Relaxed structures: Fm-3m LiF(100) on R-3 La4Ti3O12(10-14)

8 cells of LiF(100) on 1 of La4Ti3O12(10-14), with [011] along [1-210]; the film is strained by −1.1% and −3.7% in the plane and +1.9% along its normal. The learned potential PET-MAD placed the film on the substrate, for up to three pairs of terminations. DFT then relaxed up to 6 Å on each side of the interface, with the rest of the substrate held and the rest of the film rigid, and the same atoms of each slab alone.

The interface (72 F, 20 La, 72 Li, 60 O and 15 Ti atoms), relaxed in r2SCAN+rVV10:
239
Lattice="5.5496 0 0 0 10.8004 0 0 0 51.2" pbc="T T F"
O 5.124 5.248 6.633
La 5.199 3.057 7.128
O 4.414 0.734 7.661
Ti 5.392 6.598 7.82
O 5.278 8.518 7.78
O 1.58 10.659 7.955
La 2.609 8.466 8.486
O 1.194 3.181 8.66
O 1.391 6.423 8.69
Ti 5.471 10.429 8.659
O 4.096 3.354 9.076
O 4.173 6.457 9.126
La 2.748 1.23 9.512
O 3.855 9.797 9.894
O 0.038 1.12 9.96
Ti 0.077 3.112 10.236
O 1.105 9.56 10.342
La 2.774 5.04 10.469
O 0.352 4.849 10.867
O 2.547 7.534 10.853
La 0.008 7.34 11.055
O 1.744 2.701 11.243
Ti 2.744 9.196 11.583
O 4.412 2.777 11.745
O 2.99 0.451 12.043
La 5.545 0.202 12.18
O 4.377 8.87 12.505
O 4.01 6.045 12.552
Ti 2.775 2.246 12.784
O 1.539 9.247 13.015
O 1.173 6.421 13.063
O 2.454 4.064 13.431
La 0 4.16 13.363
O 1.229 1.687 13.845
Ti 2.775 6.063 13.951
O 4.001 2.016 14.292
La 0 7.913 14.577
O 5.183 10.452 14.651
O 3.141 7.691 14.785
La 2.775 10.23 14.859
O 4.324 5.327 15.145
Ti 0 1.28 15.486
O 1.546 5.656 15.591
O 0.32 3.279 16.005
La 2.775 3.184 16.073
O 1.602 0.922 16.373
O 1.236 8.897 16.421
Ti 0 5.097 16.652
O 4.314 1.298 16.884
O 3.948 9.273 16.932
La 2.775 7.011 17.232
O 5.229 6.916 17.3
O 4.004 4.538 17.714
Ti 0 8.914 17.82
O 1.226 4.868 18.16
La 2.775 10.764 18.446
O 2.409 2.503 18.52
La 0 2.282 18.728
O 0.366 10.543 18.654
O 1.549 8.179 19.013
Ti 2.775 4.132 19.354
O 4.321 8.508 19.46
La 0 6.035 19.942
O 3.095 6.13 19.874
O 4.377 3.773 20.242
O 4.01 0.948 20.29
Ti 2.775 7.949 20.521
O 1.202 1.254 20.809
O 1.553 4.183 20.753
La 0.005 9.927 21.116
O 2.573 9.733 21.295
O 1.135 7.435 21.535
Ti 2.815 0.992 21.733
O 3.861 7.53 22.047
La 5.532 2.799 22.205
O 3.067 2.642 22.416
O 5.213 5.327 22.461
La 2.79 5.123 22.829
O 4.447 0.563 23.012
Ti 5.499 7.034 23.095
O 1.673 0.463 23.44
O 0.042 9.07 23.408
La 2.851 8.961 23.787
O 1.326 3.633 24.035
O 1.537 6.855 24.141
O 4.391 7.022 24.636
Ti 0.101 10.565 24.568
O 4.088 3.74 24.668
La 2.875 1.714 24.958
Ti 0.168 3.598 25.407
O 4.043 10.351 25.455
O 0.382 1.764 25.721
O 1.221 9.603 25.671
La 0.46 7.189 26.196
O 0.713 4.942 26.445
F 2.492 0.932 27.52
Li 1.097 10.286 27.538
Li 3.857 10.268 27.466
Li 0.872 2.064 27.964
F 5.144 8.769 28.012
F 5.169 0.668 28.289
F 5.018 3.412 28.326
Li 0.897 4.774 28.308
F 2.346 8.995 28.321
Li 3.715 2.07 28.425
F 2.305 3.452 28.351
Li 3.648 4.818 28.379
F 4.98 6.271 28.421
F 2.206 6.369 28.363
Li 3.645 7.646 28.553
Li 1.018 7.797 28.816
Li 5.125 0.712 30.221
F 3.676 2.08 30.349
Li 2.271 3.439 30.328
Li 5.089 3.428 30.342
F 0.93 2.084 30.39
F 0.895 4.836 30.373
F 3.663 4.832 30.374
Li 5.051 6.165 30.436
F 3.682 7.581 30.441
Li 2.285 6.164 30.459
F 0.897 7.57 30.539
Li 2.353 9.001 30.501
F 0.934 10.214 30.505
F 3.707 10.256 30.517
Li 2.296 0.75 30.551
Li 5.06 8.975 30.594
Li 0.899 2.127 32.432
Li 3.704 2.126 32.44
F 2.298 3.476 32.425
F 5.07 3.481 32.418
Li 0.907 4.812 32.438
Li 3.681 4.809 32.44
F 2.298 6.173 32.447
F 5.064 6.173 32.447
F 2.304 0.793 32.483
F 5.081 0.791 32.498
Li 0.916 7.535 32.5
Li 3.68 7.532 32.492
F 2.309 8.886 32.495
F 5.071 8.88 32.507
Li 0.907 10.253 32.493
Li 3.705 10.264 32.499
Li 2.3 0.782 34.489
Li 5.074 0.782 34.489
F 0.912 2.132 34.489
F 3.687 2.132 34.489
Li 2.3 3.482 34.489
Li 5.074 3.482 34.489
F 0.912 4.832 34.489
F 3.687 4.832 34.489
Li 2.3 6.182 34.489
Li 5.074 6.182 34.489
F 0.912 7.532 34.489
F 3.687 7.532 34.489
Li 2.3 8.882 34.489
Li 5.074 8.882 34.489
F 0.912 10.232 34.489
F 3.687 10.232 34.489
F 2.3 0.782 36.51
F 5.074 0.782 36.51
Li 0.912 2.132 36.51
Li 3.687 2.132 36.51
F 2.3 3.482 36.51
F 5.074 3.482 36.51
Li 0.912 4.832 36.51
Li 3.687 4.832 36.51
F 2.3 6.182 36.51
F 5.074 6.182 36.51
Li 0.912 7.532 36.51
Li 3.687 7.532 36.51
F 2.3 8.882 36.51
F 5.074 8.882 36.51
Li 0.912 10.232 36.51
Li 3.687 10.232 36.51
Li 2.3 0.782 38.531
Li 5.074 0.782 38.531
F 0.912 2.132 38.531
F 3.687 2.132 38.531
Li 2.3 3.482 38.531
Li 5.074 3.482 38.531
F 0.912 4.832 38.531
F 3.687 4.832 38.531
Li 2.3 6.182 38.531
Li 5.074 6.182 38.531
F 0.912 7.532 38.531
F 3.687 7.532 38.531
Li 2.3 8.882 38.531
Li 5.074 8.882 38.531
F 0.912 10.232 38.531
F 3.687 10.232 38.531
F 2.3 0.782 40.551
F 5.074 0.782 40.551
Li 0.912 2.132 40.551
Li 3.687 2.132 40.551
F 2.3 3.482 40.551
F 5.074 3.482 40.551
Li 0.912 4.832 40.551
Li 3.687 4.832 40.551
F 2.3 6.182 40.551
F 5.074 6.182 40.551
Li 0.912 7.532 40.551
Li 3.687 7.532 40.551
F 2.3 8.882 40.551
F 5.074 8.882 40.551
Li 0.912 10.232 40.551
Li 3.687 10.232 40.551
Li 2.303 0.782 42.582
Li 5.077 0.782 42.582
F 0.915 2.132 42.576
F 3.69 2.132 42.576
Li 2.303 3.482 42.582
Li 5.077 3.482 42.582
F 0.915 4.832 42.576
F 3.69 4.832 42.576
Li 2.303 6.183 42.582
Li 5.077 6.183 42.582
F 0.915 7.532 42.576
F 3.69 7.532 42.576
Li 2.303 8.883 42.582
Li 5.077 8.883 42.582
F 0.915 10.232 42.576
F 3.69 10.232 42.576
Li 0.914 2.129 44.549
Li 3.689 2.129 44.549
Li 0.914 4.829 44.549
Li 3.689 4.829 44.549
Li 0.914 7.529 44.549
Li 3.689 7.529 44.549
Li 0.914 10.229 44.549
Li 3.689 10.229 44.549
F 2.304 0.782 44.63
F 5.079 0.782 44.63
F 2.304 3.482 44.63
F 5.079 3.482 44.63
F 2.304 6.182 44.63
F 5.079 6.182 44.63
F 2.304 8.882 44.63
F 5.079 8.882 44.63

The strained slab of Fm-3m LiF(100) alone (72 F and 72 Li atoms), relaxed in r2SCAN+rVV10:
144
Lattice="5.5496 0 0 0 10.8004 0 0 0 30.24" pbc="T T F"
F 2.3 0.777 7.013
F 5.074 0.777 7.012
F 2.3 3.477 7.011
F 5.074 3.477 7.012
F 2.3 6.177 7.012
F 5.074 6.177 7.012
F 2.299 8.877 7.011
F 5.074 8.877 7.011
Li 0.912 2.127 7.07
Li 3.687 2.127 7.07
Li 0.913 4.826 7.07
Li 3.687 4.826 7.07
Li 0.913 7.526 7.07
Li 3.687 7.526 7.07
Li 0.911 10.226 7.07
Li 3.687 10.226 7.07
Li 2.299 0.777 9.041
Li 5.074 0.777 9.046
Li 2.299 3.477 9.047
Li 5.073 3.477 9.045
Li 2.299 6.177 9.046
Li 5.074 6.177 9.044
Li 2.299 8.877 9.045
Li 5.074 8.878 9.046
F 0.912 2.127 9.056
F 3.687 2.127 9.056
F 0.912 4.827 9.056
F 3.687 4.827 9.056
F 0.912 7.527 9.056
F 3.687 7.527 9.056
F 0.912 10.227 9.056
F 3.687 10.227 9.056
F 2.299 0.778 11.078
F 5.073 0.778 11.078
Li 0.911 2.127 11.078
Li 3.685 2.128 11.079
F 2.299 3.478 11.078
F 5.073 3.478 11.078
Li 0.911 4.828 11.079
Li 3.686 4.828 11.078
F 2.299 6.178 11.078
F 5.074 6.178 11.078
Li 0.911 7.528 11.079
Li 3.686 7.528 11.079
F 2.299 8.878 11.078
F 5.074 8.879 11.078
Li 0.911 10.229 11.079
Li 3.685 10.229 11.078
Li 2.298 0.779 13.101
Li 5.073 0.779 13.101
F 0.911 2.129 13.101
F 3.685 2.129 13.101
Li 2.298 3.479 13.101
Li 5.073 3.479 13.101
F 0.911 4.829 13.101
F 3.685 4.829 13.101
Li 2.298 6.179 13.101
Li 5.073 6.179 13.101
F 0.911 7.529 13.101
F 3.685 7.529 13.101
Li 2.298 8.88 13.101
Li 5.073 8.88 13.101
F 0.911 10.229 13.101
F 3.685 10.229 13.101
F 2.298 0.779 15.121
F 5.073 0.779 15.121
Li 0.911 2.129 15.121
Li 3.685 2.129 15.121
F 2.298 3.479 15.121
F 5.073 3.479 15.121
Li 0.911 4.829 15.121
Li 3.685 4.829 15.121
F 2.298 6.179 15.121
F 5.073 6.179 15.121
Li 0.911 7.529 15.121
Li 3.685 7.529 15.121
F 2.298 8.88 15.121
F 5.073 8.88 15.121
Li 0.911 10.229 15.121
Li 3.685 10.229 15.121
Li 2.298 0.779 17.142
Li 5.073 0.779 17.142
F 0.911 2.129 17.142
F 3.685 2.129 17.142
Li 2.298 3.479 17.142
Li 5.073 3.479 17.142
F 0.911 4.829 17.142
F 3.685 4.829 17.142
Li 2.298 6.179 17.142
Li 5.073 6.179 17.142
F 0.911 7.529 17.142
F 3.685 7.529 17.142
Li 2.298 8.88 17.142
Li 5.073 8.88 17.142
F 0.911 10.229 17.142
F 3.685 10.229 17.142
F 2.298 0.779 19.162
F 5.073 0.779 19.162
Li 0.911 2.129 19.162
Li 3.685 2.129 19.162
F 2.298 3.479 19.162
F 5.073 3.479 19.162
Li 0.911 4.829 19.162
Li 3.685 4.829 19.162
F 2.298 6.179 19.162
F 5.073 6.179 19.162
Li 0.911 7.529 19.162
Li 3.685 7.529 19.162
F 2.298 8.88 19.162
F 5.073 8.88 19.162
Li 0.911 10.229 19.162
Li 3.685 10.229 19.162
Li 2.301 0.779 21.193
Li 5.075 0.779 21.193
F 0.913 2.129 21.187
F 3.688 2.129 21.187
Li 2.301 3.48 21.193
Li 5.075 3.48 21.193
F 0.913 4.829 21.187
F 3.688 4.829 21.187
Li 2.301 6.18 21.193
Li 5.075 6.18 21.193
F 0.913 7.529 21.187
F 3.688 7.529 21.187
Li 2.301 8.88 21.193
Li 5.075 8.88 21.193
F 0.913 10.229 21.187
F 3.688 10.229 21.187
F 2.302 0.779 23.242
F 5.077 0.779 23.242
Li 0.912 2.126 23.16
Li 3.687 2.126 23.16
F 2.302 3.479 23.242
F 5.077 3.479 23.242
Li 0.912 4.826 23.16
Li 3.687 4.826 23.16
F 2.302 6.179 23.242
F 5.077 6.179 23.242
Li 0.912 7.526 23.16
Li 3.687 7.526 23.16
F 2.302 8.879 23.242
F 5.077 8.879 23.242
Li 0.912 10.226 23.16
Li 3.687 10.226 23.16

The interface (72 F, 20 La, 72 Li, 60 O and 15 Ti atoms), relaxed in r2SCAN+rVV10:
239
Lattice="5.5496 0 0 0 10.8004 0 0 0 51.84" pbc="T T F"
O 0.248 5.388 6.655
O 3.499 6.895 6.935
La 2.281 4.884 7.325
Ti 5.168 6.651 7.808
O 5.436 8.558 8.207
O 1.618 10.687 8.223
La 2.636 8.349 8.541
O 1.369 6.355 8.819
O 1.364 3.321 8.883
Ti 0.116 10.243 9.149
O 3.977 3.528 9.23
O 4.219 6.295 9.351
La 2.8 1.381 9.718
O 5.262 1.197 9.794
O 3.785 9.83 10.023
Ti 0.018 3.215 10.085
O 1.006 9.719 10.627
La 2.8 4.988 10.864
O 2.484 7.594 10.969
O 0.377 4.798 11.076
La 0.034 7.266 11.124
O 1.51 2.439 11.445
O 4.236 2.857 11.828
Ti 2.813 9.216 11.761
O 3.073 0.432 12.268
La 5.547 0.335 12.377
O 4.377 8.87 12.642
O 4.01 6.045 12.689
Ti 2.775 2.246 12.921
O 1.173 6.421 13.2
O 1.539 9.247 13.153
La 0 4.16 13.501
O 2.454 4.064 13.569
O 1.229 1.687 13.982
Ti 2.775 6.063 14.088
O 4.001 2.016 14.429
La 0 7.913 14.714
O 5.183 10.452 14.788
O 3.141 7.691 14.923
La 2.775 10.23 14.996
O 4.324 5.327 15.282
Ti 0 1.28 15.623
O 1.546 5.656 15.728
O 0.32 3.279 16.142
La 2.775 3.184 16.21
O 1.602 0.922 16.511
O 1.236 8.897 16.558
Ti 0 5.097 16.79
O 4.314 1.298 17.021
O 3.948 9.273 17.069
O 5.229 6.916 17.437
La 2.775 7.011 17.369
O 4.004 4.538 17.851
Ti 0 8.914 17.957
O 1.226 4.868 18.297
La 2.775 10.764 18.583
O 2.409 2.503 18.657
O 0.366 10.543 18.791
La 0 2.282 18.865
O 1.549 8.179 19.151
Ti 2.775 4.132 19.491
O 4.321 8.508 19.597
O 3.095 6.13 20.011
La 0 6.035 20.079
O 4.01 0.948 20.427
O 4.377 3.773 20.379
Ti 2.775 7.949 20.658
O 1.553 4.186 20.897
O 1.182 1.336 21.01
La 0.027 9.816 21.187
O 2.455 9.752 21.293
O 1.293 7.297 21.726
Ti 2.791 1.002 21.849
O 4.016 7.701 22.142
La 0.058 2.903 22.505
O 3.177 2.608 22.716
La 2.754 5.281 22.698
O 5.157 5.347 22.675
O 4.355 0.168 22.871
Ti 0 7.052 23.532
O 1.727 0.413 23.612
O 0.33 9.005 23.725
La 2.785 8.951 23.834
O 1.647 6.751 24.338
Ti 5.38 0.032 24.362
O 1.464 3.943 24.393
O 5.306 1.855 24.718
O 4.243 7.02 24.763
La 2.872 1.926 25.178
O 4 10.365 25.438
O 4.024 3.946 25.785
Ti 0.358 3.796 25.887
La 2.916 5.835 26.334
O 1.326 2.603 26.799
O 0.737 5.33 26.774
F 2.704 6.948 28.546
Li 1.264 2.792 28.696
F 2.696 4.325 28.844
Li 1.063 5.469 28.758
Li 4.043 0.148 29.046
F 2.679 1.49 29.047
F 2.64 9.594 29.004
F 5.433 9.596 29.006
Li 1.256 0.18 29.066
F 5.399 1.475 29.06
Li 4.029 2.838 29.085
F 5.373 4.152 29.128
F 5.387 6.911 29.066
Li 1.242 8.262 29.053
Li 4.056 8.3 29.051
Li 4.095 5.524 29.244
Li 2.637 1.512 31.03
Li 5.431 1.52 31.017
F 1.273 5.57 31.046
F 1.277 8.238 31.029
F 4.009 8.234 31.033
Li 2.647 9.616 31.037
Li 5.421 9.611 31.043
F 1.26 0.142 31.063
F 4.034 0.14 31.068
F 1.273 2.852 31.096
F 4.011 2.867 31.073
Li 2.605 4.194 31.052
Li 5.458 4.169 31.052
F 4.004 5.57 31.083
Li 5.438 6.9 31.053
Li 2.624 6.897 31.189
Li 1.259 0.162 33.074
Li 4.033 0.162 33.071
F 2.647 1.499 33.093
F 5.419 1.503 33.086
Li 1.261 2.844 33.078
Li 4.029 2.849 33.075
F 2.643 4.212 33.087
F 5.42 4.208 33.085
Li 1.251 5.543 33.097
Li 4.038 5.542 33.098
F 2.642 6.909 33.1
F 5.421 6.908 33.076
Li 1.254 8.267 33.1
Li 4.037 8.265 33.091
F 2.645 9.597 33.08
F 5.422 9.597 33.073
F 1.26 0.156 35.108
F 4.035 0.156 35.108
Li 2.647 1.506 35.108
Li 5.422 1.506 35.108
F 1.26 2.857 35.108
F 4.035 2.857 35.108
Li 2.647 4.207 35.108
Li 5.422 4.207 35.108
F 1.26 5.557 35.108
F 4.035 5.557 35.108
Li 2.647 6.907 35.108
Li 5.422 6.907 35.108
F 1.26 8.257 35.108
F 4.035 8.257 35.108
Li 2.647 9.607 35.108
Li 5.422 9.607 35.108
Li 1.26 0.156 37.129
Li 4.035 0.156 37.129
F 2.647 1.506 37.129
F 5.422 1.506 37.129
Li 1.26 2.857 37.129
Li 4.035 2.857 37.129
F 2.647 4.207 37.129
F 5.422 4.207 37.129
Li 1.26 5.557 37.129
Li 4.035 5.557 37.129
F 2.647 6.907 37.129
F 5.422 6.907 37.129
Li 1.26 8.257 37.129
Li 4.035 8.257 37.129
F 2.647 9.607 37.129
F 5.422 9.607 37.129
F 1.26 0.156 39.149
F 4.035 0.156 39.149
Li 2.647 1.506 39.149
Li 5.422 1.506 39.149
F 1.26 2.857 39.149
F 4.035 2.857 39.149
Li 2.647 4.207 39.149
Li 5.422 4.207 39.149
F 1.26 5.557 39.149
F 4.035 5.557 39.149
Li 2.647 6.907 39.149
Li 5.422 6.907 39.149
F 1.26 8.257 39.149
F 4.035 8.257 39.149
Li 2.647 9.607 39.149
Li 5.422 9.607 39.149
Li 1.26 0.156 41.17
Li 4.035 0.156 41.17
F 2.647 1.506 41.17
F 5.422 1.506 41.17
Li 1.26 2.857 41.17
Li 4.035 2.857 41.17
F 2.647 4.207 41.17
F 5.422 4.207 41.17
Li 1.26 5.557 41.17
Li 4.035 5.557 41.17
F 2.647 6.907 41.17
F 5.422 6.907 41.17
Li 1.26 8.257 41.17
Li 4.035 8.257 41.17
F 2.647 9.607 41.17
F 5.422 9.607 41.17
F 1.262 0.156 43.195
F 4.037 0.156 43.195
Li 2.65 1.507 43.201
Li 5.425 1.507 43.201
F 1.262 2.856 43.195
F 4.037 2.856 43.195
Li 2.65 4.207 43.201
Li 5.425 4.207 43.201
F 1.262 5.556 43.195
F 4.037 5.556 43.195
Li 2.65 6.907 43.201
Li 5.425 6.907 43.201
F 1.262 8.257 43.195
F 4.037 8.257 43.195
Li 2.65 9.607 43.201
Li 5.425 9.607 43.201
Li 1.262 0.153 45.167
Li 4.037 0.153 45.167
F 2.652 1.506 45.249
F 5.426 1.506 45.249
Li 1.262 2.853 45.167
Li 4.037 2.853 45.167
F 2.652 4.207 45.249
F 5.426 4.207 45.249
Li 1.262 5.553 45.167
Li 4.037 5.553 45.167
F 2.652 6.907 45.249
F 5.426 6.907 45.249
Li 1.262 8.254 45.167
Li 4.037 8.254 45.167
F 2.652 9.607 45.249
F 5.426 9.607 45.249
